Relaxed structures from a DFT study of these cases:
- the reaction N-H* + SiMe3(OMe) → N-SiMe3* + MeOH (SiMe3(OMe) = methoxytrimethylsilane) on amorphous Si3N4 with 4.3 NH2 and 4.3 NH per nm²
- methoxytrimethylsilane adsorbed on amorphous Si3N4 with 4.3 NH2 and 4.3 NH per nm²

They can include metastable forms and reference structures, such as a clean host or a free molecule. Learned potentials proposed many of the starting structures, and made any amorphous part.

A slab (C4H40N46OSi32), relaxed in r2SCAN+rVV10 with the first 39 atoms held:
123
Lattice="10.7284 0 0 0.5929 10.8538 0 0 0 30" pbc="T T F"
H 2.188 4.547 6
H 5.754 2.33 6.18
H 10.494 4.26 6.169
H 3.997 7.335 6.398
H 6.981 8.052 6.418
H 3.483 2.948 6.589
H 6.258 10.457 6.727
H 5.228 4.858 6.786
Si 1.007 4.578 6.898
H 1.956 8.568 7.009
H 10.335 1.802 7.178
N 3.734 6.919 7.282
Si 5.192 1.868 7.478
N 3.711 2.662 7.536
N 8.811 6.255 7.483
H 2.967 10.382 7.474
N 5.474 0.144 7.553
H 8.732 0.884 7.606
H 11.187 8.916 7.608
N 0.959 6.191 7.706
Si 7.428 7.49 7.714
N 8.138 0.096 7.828
Si 4.791 5.75 7.882
Si 2.231 7.385 7.867
N 10.335 8.554 8.019
N 1.193 3.546 8.276
Si 10.277 6.88 8.401
N 3.258 10.443 8.433
Si 10.619 2.415 8.501
N 6.178 6.616 8.522
Si 6.696 0.455 8.708
N 6.376 2.136 8.84
Si 2.89 3.427 8.774
Si 9.291 9.658 8.783
Si 8.696 4.95 8.914
N 7.897 8.588 8.904
N 9.094 3.269 8.985
N 3.942 4.813 9.137
N 2.371 7.853 9.543
Si 2.26 0.796 9.615
N 0.538 1.134 9.557
Si 3.485 9.261 9.632
Si 7.5 3.028 9.836
N 9.797 5.968 9.782
N 7.274 4.739 9.89
N 3.076 2.262 9.999
N 4.979 8.629 10.007
Si 6.64 8.915 10.039
Si 6.427 6.2 10.216
N 7.1 10.531 10.341
N 9.645 10.519 10.319
Si 3.921 5.094 10.824
N 3.42 10.561 10.812
Si 10.528 0.265 10.9
Si 1.962 7.066 11.107
N 7.039 7.589 11.095
N 5.013 6.281 11.245
N 2.297 5.34 11.286
Si 10.022 5.746 11.436
N 7.8 2.456 11.455
Si 8.42 10.339 11.511
Si 3.649 2.451 11.627
N 4.633 3.79 11.6
Si 4.711 7.939 11.621
N 0.96 9.675 11.618
N 10.511 4.116 11.793
N 11.102 7.048 11.765
N 3.038 7.987 12.149
N 4.735 1.275 12.257
N 10.497 1.358 12.264
Si 9.445 2.762 12.269
Si 4.374 10.708 12.264
Si 1.428 4.239 12.369
Si 10.626 8.573 12.428
N 8.947 8.863 12.379
Si 6.458 1.779 12.537
H 5.116 4.008 12.468
N 8.703 6.007 12.492
N 2.214 2.701 12.583
Si 7.911 7.504 12.554
N 5.267 9.284 12.586
Si 2.138 9.355 12.843
N 7.376 0.389 12.898
H 8.58 5.334 13.237
Si 1.274 1.385 13.263
N 2.942 10.815 13.331
H 5.731 9.117 13.469
H 7.769 10.662 13.703
N 6.24 2.919 13.8
N 9.096 3.18 13.927
N 0.855 8.797 13.879
N 1.307 4.845 14.002
N 7.053 7.571 14.038
H 0.979 5.803 14.061
H 7.078 3.347 14.177
H 9.863 3.731 14.302
H 6.643 6.737 14.428
H 8.985 2.365 14.521
H 5.527 2.732 14.487
H 2.17 4.774 14.528
H 0.958 8.123 14.624
H 7.327 8.234 14.753
N 0.848 1.635 14.913
H 0.726 2.593 15.212
H 9.341 10.401 15.314
H 4.248 1.031 15.355
H 4.549 8.839 15.351
H 1.485 1.163 15.54
O 7.381 10.016 15.811
H 7.882 0.927 16.02
C 8.613 10.694 16.071
C 4.616 1.01 16.385
C 4.879 8.83 16.392
H 5.293 1.854 16.539
H 5.341 7.861 16.596
Si 6.035 10.236 16.771
H 3.757 1.158 17.045
H 3.987 8.912 17.018
H 9.001 10.431 17.058
C 6.555 10.205 18.564
H 6.602 0.199 18.82
H 7.098 9.289 18.807
H 5.678 10.252 19.214

A slab (C4H40N46OSi32), relaxed in r2SCAN+rVV10 with the first 39 atoms held:
123
Lattice="10.7284 0 0 0.5929 10.8538 0 0 0 30" pbc="T T F"
H 2.188 4.547 6
H 5.754 2.33 6.18
H 10.494 4.26 6.169
H 3.997 7.335 6.398
H 6.981 8.052 6.418
H 3.483 2.948 6.589
H 6.258 10.457 6.727
H 5.228 4.858 6.786
Si 1.007 4.578 6.898
H 1.956 8.568 7.009
H 10.335 1.802 7.178
N 3.734 6.919 7.282
Si 5.192 1.868 7.478
N 3.711 2.662 7.536
N 8.811 6.255 7.483
H 2.967 10.382 7.474
N 5.474 0.144 7.553
H 8.732 0.884 7.606
H 11.187 8.916 7.608
N 0.959 6.191 7.706
Si 7.428 7.49 7.714
N 8.138 0.096 7.828
Si 4.791 5.75 7.882
Si 2.231 7.385 7.867
N 10.335 8.554 8.019
N 1.193 3.546 8.276
Si 10.277 6.88 8.401
N 3.258 10.443 8.433
Si 10.619 2.415 8.501
N 6.178 6.616 8.522
Si 6.696 0.455 8.708
N 6.376 2.136 8.84
Si 2.89 3.427 8.774
Si 9.291 9.658 8.783
Si 8.696 4.95 8.914
N 7.897 8.588 8.904
N 9.094 3.269 8.985
N 3.942 4.813 9.137
N 2.371 7.853 9.543
Si 2.255 0.798 9.611
N 0.536 1.138 9.56
Si 3.479 9.262 9.636
Si 7.496 3.03 9.838
N 9.803 5.96 9.788
N 7.273 4.742 9.893
N 3.074 2.261 9.996
N 4.981 8.657 10.038
Si 6.644 8.913 10.037
Si 6.418 6.2 10.218
N 7.099 10.528 10.345
N 9.642 10.525 10.312
Si 3.913 5.095 10.82
N 3.404 10.564 10.807
Si 10.522 0.266 10.896
Si 1.964 7.067 11.106
N 7.019 7.593 11.101
N 4.999 6.284 11.231
N 2.288 5.343 11.268
N 7.786 2.459 11.458
Si 10.035 5.747 11.454
Si 8.422 10.333 11.508
Si 3.654 2.444 11.619
N 4.631 3.791 11.598
Si 4.717 7.94 11.636
N 0.954 9.678 11.613
N 10.526 4.111 11.829
N 11.11 7.056 11.763
N 4.74 1.255 12.224
N 3.035 7.989 12.151
Si 4.374 10.695 12.246
N 10.48 1.355 12.268
Si 9.43 2.773 12.273
Si 1.463 4.258 12.393
Si 10.617 8.574 12.421
N 8.938 8.851 12.352
Si 6.448 1.765 12.541
H 5.074 4.041 12.475
N 8.739 6.032 12.528
N 2.226 2.691 12.583
Si 7.886 7.497 12.564
N 5.257 9.261 12.67
Si 2.134 9.359 12.838
N 7.396 0.391 12.898
Si 1.267 1.394 13.22
H 8.525 5.274 13.168
N 2.942 10.822 13.315
H 5.068 9.072 13.658
H 7.814 10.65 13.696
N 6.187 2.819 13.86
N 8.988 3.21 13.899
N 0.844 8.815 13.878
N 1.601 4.973 13.959
N 7.003 7.373 14.027
H 1.217 5.903 14.06
H 6.846 3.519 14.158
H 8.51 2.474 14.407
H 5.312 2.815 14.358
H 9.828 3.434 14.424
H 4.06 6.736 14.524
H 6.491 8.11 14.48
H 0.938 8.142 14.624
H 1.324 4.383 14.733
H 7.371 6.726 14.707
N 0.78 1.826 14.828
H 4.004 0.681 15.221
H 10.721 1.288 15.168
H 1.532 1.731 15.502
C 3.994 7.176 15.518
O 4.496 8.51 15.464
H 2.944 7.161 15.826
H 5.554 0.144 15.882
C 4.499 0.307 16.121
H 1.929 10.075 16.068
H 4.578 6.571 16.219
Si 4.269 9.599 16.701
H 4.456 1.084 16.889
C 2.446 9.844 17.003
H 1.98 8.956 17.438
H 2.277 10.668 17.702
H 6.158 8.783 18.09
C 5.088 8.94 18.246
H 4.65 7.989 18.559
H 4.973 9.64 19.078

A slab (C4H40N46OSi32), relaxed in r2SCAN+rVV10 with the first 39 atoms held:
123
Lattice="10.7284 0 0 0.5929 10.8538 0 0 0 30" pbc="T T F"
H 2.188 4.547 6
H 5.754 2.33 6.18
H 10.494 4.26 6.169
H 3.997 7.335 6.398
H 6.981 8.052 6.418
H 3.483 2.948 6.589
H 6.258 10.457 6.727
H 5.228 4.858 6.786
Si 1.007 4.578 6.898
H 1.956 8.568 7.009
H 10.335 1.802 7.178
N 3.734 6.919 7.282
Si 5.192 1.868 7.478
N 3.711 2.662 7.536
N 8.811 6.255 7.483
H 2.967 10.382 7.474
N 5.474 0.144 7.553
H 8.732 0.884 7.606
H 11.187 8.916 7.608
N 0.959 6.191 7.706
Si 7.428 7.49 7.714
N 8.138 0.096 7.828
Si 4.791 5.75 7.882
Si 2.231 7.385 7.867
N 10.335 8.554 8.019
N 1.193 3.546 8.276
Si 10.277 6.88 8.401
N 3.258 10.443 8.433
Si 10.619 2.415 8.501
N 6.178 6.616 8.522
Si 6.696 0.455 8.708
N 6.376 2.136 8.84
Si 2.89 3.427 8.774
Si 9.291 9.658 8.783
Si 8.696 4.95 8.914
N 7.897 8.588 8.904
N 9.094 3.269 8.985
N 3.942 4.813 9.137
N 2.371 7.853 9.543
Si 2.257 0.796 9.612
N 0.536 1.133 9.561
Si 3.484 9.261 9.628
Si 7.496 3.028 9.836
N 9.802 5.963 9.787
N 7.275 4.74 9.894
N 3.074 2.261 9.996
N 4.982 8.634 10.004
Si 6.643 8.915 10.043
Si 6.425 6.2 10.216
N 7.106 10.53 10.345
N 9.648 10.508 10.321
Si 3.918 5.1 10.824
N 3.419 10.56 10.802
Si 10.528 0.258 10.902
Si 1.962 7.071 11.105
N 7.045 7.584 11.095
N 5.011 6.288 11.247
N 2.292 5.347 11.274
Si 10.036 5.745 11.448
N 7.788 2.455 11.455
Si 8.425 10.333 11.516
Si 3.654 2.451 11.618
N 4.633 3.795 11.595
Si 4.698 7.95 11.613
N 0.967 9.68 11.635
N 10.523 4.109 11.812
N 11.11 7.053 11.765
N 3.035 7.991 12.145
N 4.74 1.268 12.232
Si 4.378 10.704 12.246
N 10.482 1.355 12.267
Si 9.434 2.771 12.266
Si 1.456 4.256 12.387
Si 10.636 8.572 12.438
N 8.957 8.858 12.387
Si 6.449 1.771 12.536
H 5.085 4.014 12.478
N 8.741 6.031 12.526
N 2.225 2.698 12.581
Si 7.909 7.506 12.551
N 5.284 9.284 12.574
N 7.387 0.391 12.904
Si 2.153 9.357 12.863
Si 1.271 1.397 13.218
H 8.551 5.307 13.21
N 2.946 10.836 13.31
H 5.552 9.1 13.536
H 7.789 10.645 13.695
N 6.187 2.875 13.819
N 9.008 3.193 13.903
N 0.865 8.8 13.895
N 1.541 4.947 13.967
N 7.011 7.601 14.035
H 1.076 5.835 14.102
H 6.934 3.44 14.192
H 6.279 6.914 14.173
H 8.594 2.418 14.411
H 9.851 3.45 14.407
H 3.498 6.641 14.443
H 5.42 2.718 14.453
H 0.985 8.118 14.631
H 1.324 4.309 14.722
N 0.79 1.823 14.831
H 7.593 7.61 14.863
H 3.999 0.582 15.181
H 10.723 1.294 15.167
O 4.021 8.432 15.286
C 3.659 7.069 15.433
H 1.54 1.704 15.502
H 6.1 10.635 15.645
C 4.518 0.083 16.002
H 4.441 6.504 15.955
H 2.727 6.953 16.001
H 1.839 10.262 16.283
Si 4.142 9.457 16.582
H 4.664 0.799 16.815
C 2.424 9.922 17.141
H 6.045 8.262 17.637
H 1.903 9.065 17.578
H 2.436 10.713 17.895
C 5.059 8.599 17.968
H 4.516 7.729 18.344
H 5.209 9.279 18.81

A slab (C4H40N46OSi32), relaxed in r2SCAN+rVV10 with the first 39 atoms held:
123
Lattice="10.7284 0 0 0.5929 10.8538 0 0 0 30" pbc="T T F"
H 2.188 4.547 6
H 5.754 2.33 6.18
H 10.494 4.26 6.169
H 3.997 7.335 6.398
H 6.981 8.052 6.418
H 3.483 2.948 6.589
H 6.258 10.457 6.727
H 5.228 4.858 6.786
Si 1.007 4.578 6.898
H 1.956 8.568 7.009
H 10.335 1.802 7.178
N 3.734 6.919 7.282
Si 5.192 1.868 7.478
N 3.711 2.662 7.536
N 8.811 6.255 7.483
H 2.967 10.382 7.474
N 5.474 0.144 7.553
H 8.732 0.884 7.606
H 11.187 8.916 7.608
N 0.959 6.191 7.706
Si 7.428 7.49 7.714
N 8.138 0.096 7.828
Si 4.791 5.75 7.882
Si 2.231 7.385 7.867
N 10.335 8.554 8.019
N 1.193 3.546 8.276
Si 10.277 6.88 8.401
N 3.258 10.443 8.433
Si 10.619 2.415 8.501
N 6.178 6.616 8.522
Si 6.696 0.455 8.708
N 6.376 2.136 8.84
Si 2.89 3.427 8.774
Si 9.291 9.658 8.783
Si 8.696 4.95 8.914
N 7.897 8.588 8.904
N 9.094 3.269 8.985
N 3.942 4.813 9.137
N 2.371 7.853 9.543
Si 2.26 0.794 9.615
N 0.539 1.138 9.562
Si 3.489 9.259 9.629
Si 7.495 3.031 9.837
N 9.802 5.959 9.787
N 7.272 4.741 9.886
N 3.076 2.262 9.998
N 4.982 8.627 10.009
Si 6.643 8.915 10.044
Si 6.429 6.202 10.218
N 7.099 10.532 10.345
N 9.64 10.523 10.316
Si 3.917 5.101 10.82
N 3.424 10.558 10.806
Si 10.519 0.269 10.895
Si 1.961 7.067 11.101
N 7.046 7.588 11.1
N 5.015 6.281 11.247
N 2.291 5.345 11.267
Si 10.028 5.741 11.45
N 7.785 2.468 11.459
Si 8.418 10.341 11.515
Si 3.649 2.449 11.622
N 4.631 3.793 11.598
Si 4.707 7.939 11.623
N 0.961 9.682 11.605
N 10.526 4.114 11.839
N 11.105 7.051 11.761
N 3.035 7.99 12.142
N 4.735 1.271 12.242
N 10.475 1.355 12.27
Si 9.426 2.775 12.278
Si 4.376 10.706 12.257
Si 1.466 4.264 12.397
Si 10.632 8.575 12.412
N 8.956 8.869 12.377
Si 6.447 1.773 12.541
H 5.072 4.052 12.471
N 8.701 6.007 12.501
N 2.221 2.695 12.582
Si 7.918 7.509 12.561
N 5.267 9.281 12.588
Si 2.144 9.365 12.828
N 7.377 0.392 12.897
Si 1.265 1.396 13.22
H 8.64 5.348 13.27
N 2.939 10.83 13.31
H 5.685 9.109 13.493
H 7.869 10.721 13.758
N 6.201 2.814 13.881
N 8.997 3.194 13.914
N 0.86 8.808 13.868
N 1.614 4.976 13.959
H 6.861 3.531 14.139
H 1.279 5.922 14.071
N 7.083 7.619 14.063
H 5.289 2.907 14.295
H 8.518 2.452 14.414
H 9.844 3.399 14.436
H 6.726 6.788 14.509
H 0.972 8.121 14.599
H 1.35 4.396 14.744
H 7.402 8.302 14.74
N 0.782 1.816 14.834
H 9.819 9.966 15.059
H 4.571 0.489 15.201
H 10.711 1.283 15.155
H 1.533 1.673 15.5
H 4.91 9.684 15.739
O 7.895 10.129 15.767
C 9.3 10.122 16.005
C 5.178 10.688 16.076
H 9.037 0.217 16.444
H 6.823 2.218 16.51
H 9.575 9.312 16.689
H 3.795 0.17 16.752
Si 6.832 10.712 16.911
C 6.732 1.589 17.399
H 7.677 1.622 17.946
H 5.97 2.034 18.045
H 6.596 8.565 18.127
C 6.865 9.588 18.401
H 7.853 9.56 18.867
H 6.156 9.924 19.162

A slab (C4H40N46OSi32), relaxed in r2SCAN+rVV10 with the first 39 atoms held:
123
Lattice="10.7284 0 0 0.5929 10.8538 0 0 0 30" pbc="T T F"
H 2.188 4.547 6
H 5.754 2.33 6.18
H 10.494 4.26 6.169
H 3.997 7.335 6.398
H 6.981 8.052 6.418
H 3.483 2.948 6.589
H 6.258 10.457 6.727
H 5.228 4.858 6.786
Si 1.007 4.578 6.898
H 1.956 8.568 7.009
H 10.335 1.802 7.178
N 3.734 6.919 7.282
Si 5.192 1.868 7.478
N 3.711 2.662 7.536
N 8.811 6.255 7.483
H 2.967 10.382 7.474
N 5.474 0.144 7.553
H 8.732 0.884 7.606
H 11.187 8.916 7.608
N 0.959 6.191 7.706
Si 7.428 7.49 7.714
N 8.138 0.096 7.828
Si 4.791 5.75 7.882
Si 2.231 7.385 7.867
N 10.335 8.554 8.019
N 1.193 3.546 8.276
Si 10.277 6.88 8.401
N 3.258 10.443 8.433
Si 10.619 2.415 8.501
N 6.178 6.616 8.522
Si 6.696 0.455 8.708
N 6.376 2.136 8.84
Si 2.89 3.427 8.774
Si 9.291 9.658 8.783
Si 8.696 4.95 8.914
N 7.897 8.588 8.904
N 9.094 3.269 8.985
N 3.942 4.813 9.137
N 2.371 7.853 9.543
Si 2.259 0.794 9.616
N 0.537 1.137 9.563
Si 3.484 9.261 9.629
Si 7.496 3.028 9.838
N 9.804 5.958 9.787
N 7.274 4.74 9.892
N 3.08 2.258 9.992
N 4.979 8.627 10.001
Si 6.639 8.916 10.039
Si 6.424 6.199 10.215
N 7.1 10.53 10.346
N 9.643 10.516 10.319
Si 3.918 5.099 10.822
N 3.421 10.558 10.81
Si 10.522 0.269 10.901
Si 1.962 7.068 11.099
N 7.041 7.586 11.093
N 5.013 6.285 11.249
N 2.292 5.347 11.265
Si 10.041 5.739 11.449
N 7.788 2.456 11.457
Si 8.421 10.337 11.514
Si 3.653 2.447 11.616
N 4.634 3.792 11.593
Si 4.697 7.946 11.615
N 0.96 9.682 11.613
N 10.532 4.111 11.832
N 11.108 7.055 11.754
N 3.031 7.993 12.142
N 4.739 1.268 12.239
N 10.478 1.354 12.275
Si 9.435 2.773 12.274
Si 4.372 10.707 12.265
Si 1.472 4.259 12.395
Si 10.632 8.572 12.419
N 8.952 8.86 12.386
Si 6.446 1.774 12.541
H 5.082 4.026 12.472
N 8.732 6.021 12.514
Si 7.913 7.5 12.542
N 2.224 2.69 12.57
N 5.261 9.279 12.586
Si 2.142 9.367 12.836
N 7.384 0.39 12.904
Si 1.265 1.406 13.236
H 8.58 5.318 13.229
N 2.938 10.832 13.322
H 5.747 9.113 13.461
H 7.833 10.663 13.719
N 6.192 2.854 13.841
N 9.001 3.19 13.91
N 0.858 8.804 13.874
N 1.623 4.978 13.953
N 6.998 7.597 14.016
H 1.316 5.934 14.057
H 6.917 3.457 14.198
H 6.344 6.843 14.189
H 8.601 2.402 14.411
H 5.347 2.815 14.386
H 9.847 3.439 14.414
H 0.969 8.123 14.611
H 1.34 4.407 14.738
N 0.808 1.886 14.827
H 7.561 7.738 14.845
H 10.715 1.464 15.247
H 9.32 9.261 15.255
H 1.567 1.819 15.494
H 7.314 1.183 16.095
H 1.51 10.134 16.098
C 9.072 9.138 16.312
H 8.005 9.333 16.456
H 9.259 8.095 16.588
H 8.096 2.67 16.66
O 9.267 1 16.804
C 7.984 1.602 16.855
C 1.2 9.989 17.135
Si 10.111 10.299 17.339
H 1.451 8.963 17.419
H 7.518 1.479 17.84
H 1.782 10.66 17.772
C 9.61 10.169 19.134
H 8.538 10.316 19.279
H 9.856 9.179 19.528
H 9.543 0.053 19.746

A slab (C4H40N46OSi32), relaxed in r2SCAN+rVV10 with the first 39 atoms held:
123
Lattice="10.7284 0 0 0.5929 10.8538 0 0 0 30" pbc="T T F"
H 2.188 4.547 6
H 5.754 2.33 6.18
H 10.494 4.26 6.169
H 3.997 7.335 6.398
H 6.981 8.052 6.418
H 3.483 2.948 6.589
H 6.258 10.457 6.727
H 5.228 4.858 6.786
Si 1.007 4.578 6.898
H 1.956 8.568 7.009
H 10.335 1.802 7.178
N 3.734 6.919 7.282
Si 5.192 1.868 7.478
N 3.711 2.662 7.536
N 8.811 6.255 7.483
H 2.967 10.382 7.474
N 5.474 0.144 7.553
H 8.732 0.884 7.606
H 11.187 8.916 7.608
N 0.959 6.191 7.706
Si 7.428 7.49 7.714
N 8.138 0.096 7.828
Si 4.791 5.75 7.882
Si 2.231 7.385 7.867
N 10.335 8.554 8.019
N 1.193 3.546 8.276
Si 10.277 6.88 8.401
N 3.258 10.443 8.433
Si 10.619 2.415 8.501
N 6.178 6.616 8.522
Si 6.696 0.455 8.708
N 6.376 2.136 8.84
Si 2.89 3.427 8.774
Si 9.291 9.658 8.783
Si 8.696 4.95 8.914
N 7.897 8.588 8.904
N 9.094 3.269 8.985
N 3.942 4.813 9.137
N 2.371 7.853 9.543
Si 2.257 0.795 9.614
N 0.536 1.135 9.562
Si 3.486 9.26 9.63
Si 7.497 3.03 9.836
N 9.805 5.959 9.786
N 7.271 4.739 9.885
N 3.073 2.262 9.999
N 4.979 8.629 10.011
Si 6.641 8.912 10.04
Si 6.428 6.2 10.217
N 7.096 10.529 10.34
N 9.639 10.519 10.319
Si 3.915 5.104 10.82
N 3.419 10.559 10.807
Si 10.519 0.267 10.899
Si 1.958 7.074 11.106
N 7.048 7.586 11.092
N 5.014 6.283 11.247
N 2.29 5.352 11.269
Si 10.032 5.742 11.449
N 7.791 2.463 11.457
Si 8.413 10.339 11.512
Si 3.647 2.452 11.622
N 4.627 3.796 11.596
Si 4.707 7.94 11.625
N 0.956 9.681 11.616
N 10.533 4.116 11.838
N 11.101 7.058 11.769
N 3.035 7.996 12.149
N 4.734 1.274 12.243
N 10.478 1.356 12.27
Si 9.433 2.778 12.276
Si 4.375 10.709 12.253
Si 1.469 4.268 12.4
Si 10.621 8.58 12.431
N 8.941 8.867 12.388
Si 6.446 1.782 12.536
H 5.073 4.043 12.472
N 8.698 5.998 12.488
N 2.221 2.697 12.586
Si 7.911 7.496 12.557
N 5.272 9.287 12.584
Si 2.138 9.367 12.839
N 7.37 0.395 12.897
Si 1.266 1.399 13.223
H 8.646 5.351 13.268
N 2.944 10.831 13.317
H 5.704 9.126 13.483
H 7.736 10.657 13.686
N 6.206 2.849 13.851
N 9.005 3.194 13.912
N 0.852 8.822 13.884
N 1.622 4.983 13.959
N 7.055 7.546 14.039
H 6.894 3.525 14.143
H 1.314 5.938 14.07
H 5.332 2.874 14.348
H 8.534 2.441 14.403
H 9.855 3.39 14.433
H 6.622 6.719 14.419
H 0.955 8.151 14.632
H 7.232 8.249 14.745
N 0.785 1.825 14.835
H 1.361 4.414 14.752
H 10.746 1.258 15.179
H 4.313 8.846 15.201
H 4.02 1.044 15.288
H 1.552 1.733 15.492
H 9.1 10.316 15.464
O 7.109 9.993 15.825
H 7.602 0.911 15.959
C 8.316 10.688 16.127
C 4.356 1.013 16.328
C 4.579 8.823 16.26
H 5.054 1.836 16.498
H 5.021 7.848 16.48
Si 5.718 10.216 16.723
H 3.649 8.904 16.829
H 3.486 1.18 16.971
H 8.619 10.519 17.165
C 6.152 10.142 18.538
H 6.7 9.229 18.783
H 6.164 0.141 18.855
H 5.24 10.151 19.141

A slab (C3H36N46Si32), relaxed in r2SCAN+rVV10 with the first 39 atoms held:
117
Lattice="10.7284 0 0 0.5929 10.8538 0 0 0 30" pbc="T T F"
H 2.188 4.547 6
H 5.754 2.33 6.18
H 10.494 4.261 6.169
H 3.997 7.335 6.398
H 6.981 8.052 6.417
H 3.483 2.948 6.589
H 6.258 10.457 6.727
H 5.228 4.859 6.786
Si 1.007 4.577 6.898
H 1.956 8.568 7.009
H 10.335 1.802 7.178
N 3.734 6.919 7.282
Si 5.192 1.868 7.478
N 3.711 2.662 7.536
N 8.811 6.255 7.483
H 2.967 10.382 7.474
N 5.474 0.144 7.553
H 8.732 0.884 7.606
H 11.187 8.916 7.608
N 0.959 6.191 7.706
Si 7.428 7.49 7.714
N 8.138 0.096 7.828
Si 4.791 5.75 7.882
Si 2.231 7.385 7.867
N 10.335 8.554 8.019
N 1.193 3.546 8.275
Si 10.277 6.88 8.401
N 3.258 10.443 8.433
Si 10.619 2.415 8.501
N 6.178 6.616 8.522
Si 6.697 0.455 8.707
N 6.376 2.136 8.839
Si 2.889 3.427 8.774
Si 9.291 9.658 8.783
Si 8.696 4.95 8.914
N 7.897 8.588 8.904
N 9.094 3.269 8.985
N 3.942 4.813 9.137
N 2.371 7.853 9.543
N 0.543 1.133 9.547
Si 2.265 0.796 9.615
Si 3.485 9.262 9.631
Si 7.498 3.029 9.839
N 9.797 5.964 9.784
N 7.277 4.743 9.899
N 3.073 2.265 10.004
N 4.981 8.627 9.993
Si 6.638 8.922 10.038
Si 6.423 6.202 10.215
N 7.104 10.534 10.345
N 9.648 10.524 10.309
Si 3.922 5.089 10.827
N 3.431 10.563 10.809
Si 10.53 0.27 10.887
Si 1.97 7.062 11.102
N 7.023 7.597 11.108
N 5.012 6.281 11.243
N 2.303 5.338 11.301
Si 10.037 5.753 11.441
N 7.794 2.461 11.458
Si 8.432 10.342 11.506
Si 3.646 2.448 11.633
N 4.634 3.786 11.603
Si 4.712 7.945 11.609
N 0.967 9.688 11.609
N 11.112 7.055 11.745
N 10.52 4.127 11.819
N 3.04 7.998 12.127
N 10.492 1.368 12.24
N 4.739 1.272 12.257
Si 9.447 2.766 12.266
Si 4.377 10.707 12.27
Si 1.441 4.248 12.409
Si 10.645 8.576 12.413
N 8.97 8.865 12.357
Si 6.457 1.774 12.547
H 5.131 3.99 12.466
N 8.75 6.05 12.534
Si 7.921 7.527 12.546
N 2.214 2.699 12.6
N 5.254 9.276 12.593
Si 2.146 9.36 12.833
N 7.388 0.386 12.896
H 8.479 5.305 13.163
Si 1.257 1.373 13.253
N 2.942 10.821 13.321
H 5.822 9.142 13.423
H 7.904 10.685 13.735
N 6.232 2.904 13.815
N 9.081 3.182 13.92
N 0.871 8.781 13.863
N 1.358 4.899 14.024
H 4.625 5.532 14.015
H 0.732 5.702 14.039
N 7.052 7.686 14.038
H 7.06 3.349 14.192
H 9.827 3.748 14.311
H 6.331 7.008 14.255
H 3.805 7.036 14.438
H 8.934 2.381 14.524
H 5.519 2.721 14.505
H 0.987 8.083 14.583
C 4.064 6.042 14.805
H 7.649 7.797 14.848
N 0.762 1.531 14.886
H 3.398 2.724 15.099
H 0.49 2.437 15.234
Si 2.548 5.057 15.291
H 1.409 1.099 15.528
H 4.718 6.144 15.677
C 3.185 3.413 15.919
H 4.108 3.588 16.481
H 1.446 6.987 16.452
H 2.482 2.918 16.591
C 1.697 5.952 16.7
H 0.774 5.447 16.995
H 2.348 5.986 17.577

A slab (C3H36N46Si32), relaxed in r2SCAN+rVV10 with the first 39 atoms held:
117
Lattice="10.7284 0 0 0.5929 10.8538 0 0 0 30" pbc="T T F"
H 2.188 4.547 6
H 5.754 2.33 6.18
H 10.494 4.26 6.169
H 3.997 7.335 6.398
H 6.981 8.052 6.418
H 3.483 2.948 6.589
H 6.258 10.457 6.727
H 5.228 4.858 6.786
Si 1.007 4.578 6.898
H 1.956 8.568 7.009
H 10.335 1.802 7.178
N 3.734 6.919 7.282
Si 5.192 1.868 7.478
N 3.711 2.662 7.536
N 8.811 6.255 7.483
H 2.967 10.382 7.474
N 5.474 0.144 7.553
H 8.732 0.884 7.606
H 11.187 8.916 7.608
N 0.959 6.191 7.706
Si 7.428 7.49 7.714
N 8.138 0.096 7.828
Si 4.791 5.75 7.882
Si 2.231 7.385 7.867
N 10.335 8.554 8.019
N 1.193 3.546 8.275
Si 10.277 6.88 8.401
N 3.258 10.443 8.433
Si 10.619 2.415 8.501
N 6.178 6.616 8.522
Si 6.696 0.455 8.708
N 6.376 2.136 8.839
Si 2.89 3.427 8.774
Si 9.291 9.658 8.783
Si 8.696 4.95 8.914
N 7.897 8.588 8.904
N 9.094 3.269 8.985
N 3.942 4.813 9.137
N 2.371 7.853 9.543
N 0.542 1.134 9.549
Si 2.264 0.795 9.615
Si 3.488 9.26 9.628
Si 7.496 3.03 9.838
N 9.799 5.963 9.785
N 7.276 4.742 9.895
N 3.063 2.269 10.01
N 4.983 8.624 9.993
Si 6.64 8.919 10.04
Si 6.424 6.201 10.216
N 7.102 10.533 10.344
N 9.644 10.528 10.309
Si 3.919 5.093 10.825
N 3.437 10.56 10.803
Si 10.525 0.276 10.885
Si 1.971 7.063 11.104
N 7.032 7.592 11.106
N 5.013 6.281 11.244
N 2.301 5.339 11.295
Si 10.04 5.754 11.444
N 7.789 2.464 11.459
Si 8.428 10.346 11.507
Si 3.644 2.45 11.637
N 4.63 3.789 11.599
Si 4.71 7.944 11.61
N 0.969 9.696 11.604
N 11.112 7.063 11.746
N 10.529 4.129 11.831
N 3.04 8 12.13
N 4.743 1.274 12.249
N 10.483 1.371 12.243
Si 9.437 2.782 12.274
Si 4.386 10.706 12.259
Si 1.446 4.261 12.427
Si 10.645 8.585 12.409
N 8.968 8.871 12.36
Si 6.453 1.78 12.543
H 5.124 3.998 12.462
N 8.744 6.042 12.526
Si 7.925 7.523 12.547
N 2.225 2.706 12.628
N 5.265 9.276 12.586
Si 2.152 9.372 12.827
N 7.386 0.393 12.9
Si 1.256 1.382 13.237
H 8.569 5.323 13.22
N 2.955 10.833 13.306
H 5.806 9.131 13.433
H 7.841 10.665 13.715
N 6.208 2.898 13.817
N 9.033 3.216 13.91
N 0.869 8.807 13.864
N 1.389 4.95 14.014
H 0.73 5.722 14.047
N 7.061 7.685 14.042
H 4.641 5.499 14.051
H 6.967 3.462 14.17
H 6.355 6.993 14.269
H 8.621 2.456 14.44
H 9.889 3.471 14.399
H 5.453 2.76 14.47
H 3.858 7.019 14.485
H 0.994 8.097 14.572
N 0.661 1.634 14.834
C 4.092 6.015 14.845
H 7.663 7.807 14.847
H 10.564 1.072 15.004
H 3.323 2.704 15.138
Si 2.54 5.067 15.308
H 1.338 1.415 15.553
H 4.747 6.095 15.719
C 3.118 3.406 15.95
H 1.425 7.009 16.436
H 4.034 3.54 16.533
H 2.371 2.956 16.606
C 1.685 5.981 16.701
H 0.766 5.468 16.995
H 2.332 6.035 17.581
